Relaxed crystal structures

GdMn3V4O12 (Im-3), relaxed in r2SCAN:
{"group": "Im-3", "cell": {"a": 7.419}, "sites": [["Gd", "2a", 0, 0, 0], ["Mn", "6b", 0, 0.5, 0.5], ["V", "8c", 0.25, 0.25, 0.25], ["O", "24g", 0, 0.1765, 0.3029]]}

HfV2O6 (Pmn21), relaxed in r2SCAN+U:
{"group": "Pmn2_1", "cell": {"a": 9.163, "b": 4.586, "c": 4.592}, "sites": [["Hf", "2a", 0, 0.7331, 0.03], ["V", "4b", 0.3367, 0.7578, 0.0239], ["O", "2a", 0, 0.0721, 0.3165], ["O", "2a", 0, 0.4449, 0.6876], ["O", "4b", 0.3284, 0.0393, 0.2983], ["O", "4b", 0.3238, 0.4597, 0.7162]]}
